Relaxed structures: amorphous Sb40S50Se10

A learned potential made each cell by melting and quenching, and DFT then relaxed it at 0 K.

A cell of the glass, with its volume free (50 S, 40 Sb and 10 Se atoms), relaxed in r2SCAN+rVV10:
100
Lattice="14.132 0 0 0 14.132 0 0 0 14.132" pbc="T T T"
Sb 8.902 11.864 0.227
S 1.042 0.231 0.696
Sb 6.611 2.767 0.753
S 6.824 0.311 0.969
S 12.575 7.166 0.989
Se 1.863 5.804 1.243
Sb 12.169 9.622 1.308
S 4.128 2.361 1.578
Sb 4.443 14.073 1.571
Sb 12.809 0.384 1.654
S 7.132 11.028 1.808
S 9.048 5.877 1.971
Sb 9.986 3.512 2.125
S 5.476 5.639 2.063
S 1.252 9.54 2.184
S 9.999 12.835 2.219
Sb 3.522 8.636 2.545
Sb 0.026 6.747 2.893
S 7.815 2.785 3.072
Se 13.15 12.355 3.117
Sb 3.371 5.011 3.229
Sb 9.636 8.298 3.313
S 13.5 4.405 3.522
Sb 1.567 12.687 3.59
Sb 8.1 12.271 3.682
Sb 7.277 5.504 3.783
S 1.118 0.998 3.932
S 7.304 8.098 3.945
S 4.16 10.435 4.08
S 4.682 13.929 4.14
S 2.974 7.156 4.444
Sb 3.352 1.798 4.587
Se 9.787 10.567 4.95
Se 11.987 1.685 5.036
S 10.679 7.057 5.218
Sb 10.481 13.817 5.58
Sb 12.655 4.771 5.809
Se 5.262 4.26 5.907
S 1.111 11.959 5.874
Sb 12.544 8.573 5.996
Sb 4.878 9.126 6.036
S 14.119 6.688 6.348
S 6.431 11.064 6.34
Sb 7.054 2.152 6.351
Sb 13.765 0.911 6.919
Sb 8.259 9.514 6.934
S 2.974 1.307 6.996
S 12.072 12.554 7.008
S 8.562 3.929 7.182
S 0.078 3.439 7.304
Sb 3.136 12.245 7.292
Se 9.22 0.718 7.54
Sb 2.664 3.699 7.618
Sb 6.849 5.669 7.628
S 3.243 9.801 7.737
S 11.906 8.824 8.283
S 5.94 1.524 8.486
Sb 7.21 12.984 8.724
S 9.135 6.898 8.787
Se 9.112 10.986 8.903
S 12.458 1.322 8.952
Sb 0.158 10.756 8.966
S 3.17 6.541 9.248
S 1.659 12.739 9.197
Sb 11.473 6.272 9.301
Sb 11.279 13.302 9.252
Se 6.273 8.482 9.373
S 6.11 4.783 9.78
S 2.674 2.937 9.901
Sb 0.817 7.036 9.912
Sb 7.447 2.636 10.138
S 5.097 12.352 10.103
S 12.759 11.78 10.545
Sb 8.576 8.549 10.603
S 1.294 9.334 10.75
S 8.175 13.892 10.827
S 10.594 4.306 10.854
Sb 3.437 4.962 11.125
Sb 4.757 9.673 11.236
S 11.61 7.576 11.375
S 0.134 1.32 11.502
S 5.802 2.112 11.926
S 1.139 5.762 11.946
Sb 5.914 13.696 12.067
S 7.986 6.524 12.269
Sb 11.904 1.596 12.391
S 6.882 10.163 12.518
S 3.289 0.413 12.581
Sb 1.452 12.97 12.606
Sb 10.477 5.773 12.743
S 4.596 7.611 12.847
Sb 1.156 2.39 13.419
S 13.444 10.426 13.502
Se 3.094 11.123 13.637
S 11.88 13.569 13.709
Sb 1.364 9.136 13.791
Se 9.354 2.781 13.891
Sb 6.747 8.045 13.885
S 12.923 3.066 14.099
S 10.059 9.663 14.074

A cell of the glass, with its volume free (50 S, 40 Sb and 10 Se atoms), relaxed in r2SCAN+rVV10:
100
Lattice="14.1285 0 0 0 14.1285 0 0 0 14.1285" pbc="T T T"
S 10.729 2.193 0.087
Sb 7.269 9.537 0.12
Sb 1.786 7.395 0.172
Sb 2.686 12.014 0.221
S 4.402 13.814 0.321
S 13.477 7.206 0.395
S 9.351 10.949 0.351
S 8.602 7.697 1.243
S 7.269 1.589 1.434
S 4.454 3.615 1.382
Sb 6.816 6.043 1.365
Sb 13.267 5.232 1.835
S 13.302 1.468 2.099
Se 2.088 9.052 2.13
S 1.498 12.621 2.268
Sb 1.692 1.014 2.444
S 12.201 10.268 2.38
Sb 12.646 12.81 2.454
S 10.224 13.675 2.647
Se 1.561 4.754 2.714
Se 6.816 12.273 2.716
Sb 9.239 11.361 2.797
Sb 5.78 2.433 3.13
Sb 3.582 7.29 3.358
S 4.276 0.428 3.457
S 13.039 6.723 3.951
S 5.206 9.018 3.974
S 9.23 2.776 4.239
Sb 10.542 4.99 4.444
Sb 12.661 9.797 4.724
S 1.107 0.878 4.826
Sb 0.742 5.514 5.095
Sb 7.009 7.642 5.104
Se 5.566 5.378 5.169
S 3.069 11.845 5.243
Sb 6.596 13.013 5.222
Se 10.106 9.185 5.286
S 12.427 12.173 5.372
S 2.363 7.375 5.505
S 12.254 3.764 5.634
Sb 3.299 0.115 5.758
Sb 10.774 1.622 5.769
Se 9.019 13.434 6.044
S 9.201 5.73 6.425
S 6.744 10.862 6.367
Sb 7.749 3.68 6.593
Sb 4.347 10.231 6.669
S 3.427 3.374 7.096
S 6.31 1.102 7.644
Sb 4.653 5.864 7.608
Se 6.448 7.941 7.6
S 12.578 8.009 7.669
Sb 10.231 8.645 7.791
Sb 13.05 11.744 7.759
S 9.74 2.619 7.895
Sb 1.217 3.084 8.005
S 12.354 14.055 8.187
S 0.779 5.476 8.52
S 10.495 11.152 8.455
Sb 8.444 0.45 8.699
S 6.618 4.652 8.748
S 4.561 11.692 8.728
S 1.328 13.11 8.727
Sb 12.371 5.79 8.895
S 1.662 9.398 8.923
Sb 5.396 2.473 9.593
Sb 2.527 11.44 10.092
S 7.691 12.312 10.319
S 1.69 2.374 10.4
S 9.746 6.039 10.446
Sb 6.404 10.117 10.362
Sb 13.552 13.944 10.367
S 4.514 7.957 10.466
Se 12.518 3.155 10.686
Sb 2.024 7.737 10.689
S 13.244 11.471 10.727
S 4.372 0.016 10.844
S 7.466 1.84 10.819
S 13.08 6.971 10.96
Sb 10.776 11.381 10.983
Se 10.669 13.96 11.263
Sb 0.623 4.352 11.563
Sb 10.171 3.833 11.78
Se 4.227 4.436 11.848
Sb 5.954 6.33 11.811
S 8.009 8.887 12.005
Sb 10.944 7.293 12.199
Sb 6.362 13.31 12.159
S 5.218 11.056 12.334
S 1.612 9.208 12.633
Sb 3.169 1.074 12.755
S 1.317 13.558 12.89
S 7.609 4.586 13.629
S 10.999 5.262 13.573
Sb 5.922 2.764 13.707
Sb 13.098 1.457 13.756
S 0.529 3.505 13.876
S 5.227 7.284 14.061
S 12.181 12.874 14.09
Sb 9.917 13.931 14.096

A cell of the glass, with its volume free (50 S, 40 Sb and 10 Se atoms), relaxed in r2SCAN+rVV10:
100
Lattice="14.1971 0 0 0 14.1971 0 0 0 14.1971" pbc="T T T"
Sb 5.624 10.91 0.028
Sb 8.929 6.255 0.136
S 4.779 8.581 0.307
S 10.645 0.432 0.524
Sb 8.718 12.976 0.933
Se 11.052 7.516 0.995
S 1.076 11.36 1.113
Se 2.177 4.134 1.351
Sb 5.306 5.806 1.412
Sb 14.072 9.264 1.534
Sb 13.95 0.261 1.623
Sb 13.693 4.165 1.617
S 5.567 3.301 1.764
S 1.842 7.679 1.814
S 9.83 3.526 2.159
Se 11.483 11.295 2.169
S 4.687 11.641 2.25
Se 2.254 0.146 2.3
S 7.563 6.579 2.293
Sb 9.79 9.291 2.399
S 7.973 0.301 2.766
S 13.384 2.223 3.071
Sb 10.267 1.243 3.185
Sb 1.764 11.942 3.378
Sb 3.788 2.978 3.472
Sb 5.573 9.841 3.683
Sb 8.08 4.162 3.844
Se 13.539 5.583 3.877
S 0.114 9.576 3.984
S 3.525 5.352 4.146
Sb 1.299 7.286 4.168
S 13.918 13.197 4.249
S 10.835 8.612 4.521
S 7.545 10.989 4.589
Sb 12.192 11.476 4.75
S 4.847 13.681 4.773
S 10.33 13.109 5.213
S 8.841 2.109 5.278
S 9.704 5.362 5.315
S 5.417 2.915 5.642
Sb 8.841 7.662 5.646
S 4.015 10.002 5.575
Sb 7.12 13.164 5.694
Sb 0.876 3.183 6.158
S 6.17 6.287 6.319
Sb 3.733 12.316 6.447
Sb 4.223 4.818 6.521
S 13.193 1.78 6.891
S 13.54 8.488 7.155
Sb 8.365 3.391 7.365
S 0.674 5.322 7.44
Sb 12.526 6.246 7.44
Sb 10.715 13.595 7.623
Sb 11.571 9.941 7.743
S 12.849 12.329 7.713
S 6.792 9.411 7.822
S 5.769 12.546 7.824
S 9.96 7.708 7.878
S 2.224 2.279 8.001
Sb 0.578 0.286 8.102
Sb 5.255 1.296 8.241
S 7.763 1.194 8.4
Sb 5.468 7.448 8.396
S 9.218 11.883 8.548
S 10.544 3.337 8.583
S 5.394 3.708 9.226
Sb 8.366 8.98 9.643
S 12.483 6.313 9.897
S 7.286 6.713 9.935
S 1.491 11.866 10.012
S 2.053 6.457 10.208
S 3.619 9.177 10.195
Sb 1.091 9.281 10.158
S 13.778 0.785 10.297
Sb 0.18 4.795 10.328
Se 11.954 9.729 10.334
S 4.82 0.479 10.601
Sb 9.201 3.324 10.615
Sb 4.265 11.507 10.631
Sb 11.497 12.254 10.857
Sb 7.809 12.944 11.194
S 6.56 10.556 11.347
S 9.571 1.002 11.436
Sb 5.181 2.752 11.471
S 2.803 3.37 11.824
Sb 0.868 13.506 11.807
Sb 5.933 7.753 12.445
S 9.61 11.75 12.407
Se 10.884 3.881 12.568
Sb 2.063 6.666 12.706
Se 0.969 9.05 12.73
S 14.166 5.43 12.783
Se 13.118 12.217 12.904
S 3.69 11.837 13.033
S 8.257 8.306 13.177
S 6.107 5.38 13.327
Se 6.897 13.961 13.551
S 0.113 1.788 13.743
Sb 9.163 2.148 13.69
Sb 2.531 2.081 13.919

A cell of the glass, with its volume free (50 S, 40 Sb and 10 Se atoms), relaxed in r2SCAN+rVV10:
100
Lattice="14.2059 0 0 0 14.2059 0 0 0 14.2059" pbc="T T T"
Sb 3.571 1.734 0.042
Sb 14.143 14.171 0.152
Sb 7.602 3.485 0.443
Sb 1.279 7.435 0.518
Sb 0.02 3.837 0.577
S 12.314 1.497 0.768
S 4.682 10.655 0.788
S 6.248 1.415 0.947
S 2.482 4.528 0.929
Sb 5.083 8.271 1.12
S 12.957 6.706 1.934
S 8.986 13.196 1.853
S 9.262 2.587 2.008
S 6.85 5.245 2.04
Sb 11.757 8.908 2.007
S 2.676 1.184 2.225
S 13.931 11.494 2.648
Sb 2.229 11.503 2.678
S 2.438 9.005 2.785
Sb 7.712 0.79 2.96
S 9.644 8.072 2.966
Sb 11.179 13.655 2.98
S 14.2 3.428 3.107
Sb 2.434 3.49 3.193
S 5.875 12.471 3.649
S 6.339 8.767 3.702
Sb 7.744 10.807 3.844
Sb 8.149 4.46 4.051
S 6.063 3.16 4.363
Sb 13.559 6.449 4.367
S 10.406 1.287 4.522
Se 13.886 0.284 4.698
S 11.025 11.877 4.671
S 12.768 8.749 4.798
Sb 4.081 9.084 4.827
Se 3.731 6.499 4.901
S 11.33 5.612 5.067
S 2.253 11.757 5.114
Sb 13.727 11.851 5.061
S 4.128 0.688 5.253
Sb 10.419 7.892 5.345
S 7.728 6.495 5.651
Sb 5.274 12.818 6.01
Sb 11.944 0.691 6.376
S 2.264 3.018 6.521
Se 7.729 10.623 6.505
S 7.156 0.115 6.648
Sb 5.908 2.273 6.653
Sb 2.194 0.587 6.904
S 12.659 2.985 6.968
Se 8.599 3.034 7.069
Sb 9.499 12.392 7.317
S 1.05 6.741 7.428
Sb 3.565 6.46 7.512
Sb 8.585 5.521 7.728
Se 4.575 8.834 7.702
S 11.379 10.826 7.705
Se 0.491 10.227 7.982
Se 11.943 7.409 8.407
Sb 0.9 3.657 8.544
S 3.976 0.399 8.654
S 6.388 5.702 8.875
Sb 11.198 3.532 8.986
Sb 2.88 10.726 9.072
S 0.548 1.24 9.25
Sb 0.126 7.955 9.391
S 11.123 1.15 9.624
Sb 10.687 9.395 9.584
Sb 6.282 12.477 9.746
S 8.767 12.158 9.767
Sb 13.511 11.973 9.855
Se 2.915 3.766 10.306
Sb 8.647 1.06 10.404
Sb 6.272 3.797 10.458
S 2.773 8.772 10.515
Sb 2.644 1.167 10.587
S 13.027 4.011 10.651
S 1.505 12.138 10.916
S 8.698 3.51 10.985
S 12.555 10.052 11.093
S 6.125 0.088 11.394
Se 9.028 6.862 11.39
S 5.654 10.923 11.567
Sb 6.496 7.426 11.661
Sb 12.439 6.078 11.942
Sb 11.578 1.472 12.446
S 5.714 5.164 12.422
S 12.761 13.455 12.436
S 9.357 0.447 12.682
S 0.577 5.918 12.731
Sb 2.734 10.052 12.734
S 1.075 1.919 13.264
S 3.492 7.699 13.345
Sb 5.922 12.529 13.472
S 11.246 4.782 13.623
Se 3.451 13.357 13.743
S 0.525 9.598 13.788
S 7.118 8.378 13.856
S 10.937 8.491 13.866
Sb 9.443 6.568 13.978

A cell of the glass, with its volume free (50 S, 40 Sb and 10 Se atoms), relaxed in r2SCAN+rVV10:
100
Lattice="14.3497 0 0 0 14.3497 0 0 0 14.3497" pbc="T T T"
S 1.62 0.045 0.089
S 8.058 3.232 0.606
Sb 7.455 7.541 0.583
Sb 2.448 4.292 0.713
S 12.077 13.045 0.721
S 5.184 13.992 0.719
Sb 10.34 0.449 0.829
S 0.178 3.364 0.848
S 12.519 6.613 0.781
S 5.565 6.046 1.002
S 2.557 8.449 0.982
Sb 9.941 4.864 1.091
Se 8.54 13.01 1.534
Sb 3.137 0.168 1.96
Sb 13.686 8.902 1.964
S 3.553 2.6 2.207
Se 0.62 11.496 2.198
Sb 6.835 0.369 2.393
Sb 13.628 13.764 2.488
S 4.433 10.893 2.583
S 11.407 9.439 2.685
Sb 3.977 8.487 3.002
Sb 6.186 4.314 3.082
Se 10.858 3.696 3.23
S 1.784 5.658 3.227
Sb 13.59 5.214 3.299
S 7.891 6.019 3.557
Sb 6.617 11.13 3.69
S 6.046 13.416 4.415
Se 11.95 13.391 4.394
S 2.096 8.982 4.514
Sb 2.089 11.448 4.489
S 7.66 2.74 4.7
S 13.889 3.379 4.949
Sb 2.668 4.054 4.887
S 4.772 5.376 4.863
S 13.408 7.102 4.993
Sb 9.206 4.593 5.095
Sb 11.823 9.015 5.09
Se 1.345 0.291 5.3
S 9.653 7.977 5.483
S 6.205 9.915 5.813
S 0.154 11.154 6.035
Sb 13.651 13.453 6.413
S 1.85 5.307 6.939
Sb 7.402 1.296 7.12
Sb 13.789 4.638 7.065
S 3.589 11.907 7.176
Sb 6.066 11.889 7.27
Sb 2.964 0 7.411
S 5.678 3.006 7.554
Sb 1.096 8.302 7.8
S 9.343 2.58 7.975
Sb 9.542 8.235 7.986
S 9.426 11.637 8.117
Sb 4.452 6.343 8.164
S 14.122 2.501 8.254
S 3.468 8.599 8.4
S 11.9 8.887 8.36
S 6.675 7.416 8.485
Sb 11.872 11.32 8.632
Se 10.451 5.882 8.732
S 1.122 13.703 8.922
S 6.409 0.103 9.228
Sb 8.324 4.472 9.207
S 0.273 10.075 9.406
S 0.561 6.599 9.549
S 11.652 0.309 9.687
S 3.087 2.008 9.667
S 6.111 11.016 9.66
Sb 5.491 2.268 9.925
Sb 12.294 2.681 9.901
Sb 2.185 11.667 9.962
S 4.416 5.53 10.543
Sb 8.659 11.705 10.473
Sb 6.398 8.683 10.605
Sb 2.203 4.492 11.009
S 8.773 9.301 11.046
Se 11.44 11.386 11.217
S 8.922 3.396 11.349
S 12.323 7.213 11.53
Sb 0.323 8.082 11.569
Se 4.148 13.435 11.779
Sb 2.147 0.812 11.916
S 13.674 2.31 11.898
Se 3.328 9.703 11.894
S 0.813 12.184 11.996
Sb 12.195 13.96 11.986
S 9.933 0.168 12.774
S 8.118 6.473 12.76
S 3.236 2.987 12.867
Sb 7.127 4.207 12.861
S 1.588 6.158 12.871
Sb 13.302 4.562 13.37
Sb 2.803 11.852 13.446
Sb 4.135 7.796 13.54
Sb 11.408 8.188 13.554
Se 13.34 9.907 13.94
S 11.254 3.373 14.015
S 6.043 9.348 14.092

A cell of the glass, with its volume free (50 S, 40 Sb and 10 Se atoms), relaxed in r2SCAN+rVV10:
100
Lattice="14.0865 0 0 0 14.0865 0 0 0 14.0865" pbc="T T T"
S 6.762 4.536 0.113
S 13.336 1.011 0.228
Sb 1.415 3.041 0.165
S 4.246 11.68 0.159
Sb 8.691 6.071 0.377
Se 8.27 1.621 0.525
Sb 6.044 13.65 0.557
Sb 10.015 10.28 0.726
Se 12.18 11.608 0.719
S 4.556 1.532 0.861
Sb 10.297 13.975 1.006
Sb 5.112 6.072 1.101
Sb 1.529 6.684 1.309
S 0.027 4.694 1.44
S 7.154 7.648 1.535
S 8.67 12.18 1.54
S 13.841 8.25 1.724
Sb 7.8 2.262 3.01
S 2.798 13.762 2.99
S 4.511 8.773 3.108
S 2.27 3.284 3.299
S 9.289 4.253 3.407
S 1.001 10.91 3.377
Sb 11.293 2.811 3.467
S 5.364 5.154 3.636
Sb 5.667 11.508 3.721
S 9.712 0.852 3.751
Sb 10.475 7.353 3.812
Sb 3.94 1.586 4.057
S 1.704 6.708 4.053
S 11.25 9.716 4.085
S 13.434 14.03 4.205
S 12.449 5.977 4.359
Sb 6.246 7.487 4.415
S 6.492 13.818 4.416
Sb 3.135 4.958 4.89
Sb 13.59 9.52 4.868
Sb 1.561 12.787 4.909
Sb 2.993 8.977 5.096
Se 7.481 10.298 5.205
S 4.085 11.371 5.582
Sb 0.123 2.229 5.927
S 11.62 2.69 5.865
S 9.285 7.253 5.974
Sb 8.184 13.427 6.129
Sb 12.235 13.358 6.254
Se 2.944 1.373 6.43
S 4.687 7.605 6.375
S 13.497 11.233 6.671
Sb 12.281 5.485 6.782
S 7.93 1.719 6.863
Sb 9.374 4.973 7.062
S 5.57 4.354 7.256
S 0.267 4.452 7.398
S 12.551 7.796 7.551
Sb 6.219 10.411 7.566
S 13.729 0.574 7.725
S 6.564 12.851 7.938
Sb 5.059 2.196 8.346
S 1.903 9.117 8.405
Se 8.622 9.813 8.54
Sb 3.783 5.461 8.586
Se 3.332 12.564 8.819
S 8.765 6.224 9.012
Sb 8.681 1.304 9.21
Se 10.715 2.939 9.199
Sb 0.161 7.567 9.335
Sb 1.119 11.314 9.448
S 10.944 12.416 9.462
S 3.298 3.29 9.695
Sb 8.635 11.875 10.074
Se 7.032 2.924 10.289
Se 5.341 6.539 10.343
S 13.096 9.322 10.61
S 11.731 5.827 10.717
Sb 9.407 4.632 10.834
S 5.456 10.255 10.982
Sb 3.618 8.381 11.107
Sb 10.504 8.184 11.213
S 13.801 13.495 11.249
Sb 3.974 12.431 11.406
S 1.937 10.83 11.769
Sb 11.728 12.051 11.84
S 2.438 0.978 12.014
S 0.238 3.639 12.063
Se 6.467 13.822 12.123
Sb 12.27 1.83 12.164
S 8.362 7.051 12.226
S 9.327 10.512 12.292
S 10.254 13.984 12.515
Sb 4.537 2.333 12.627
S 0.989 7.052 12.719
Sb 12.723 5.312 13.082
Sb 13.802 9.095 13.317
S 3.358 4.444 13.441
Sb 0.935 13.483 13.368
S 10.954 3.475 13.496
S 11.491 8.061 13.486
S 4.249 8.274 13.527
Sb 5.933 10.076 13.491
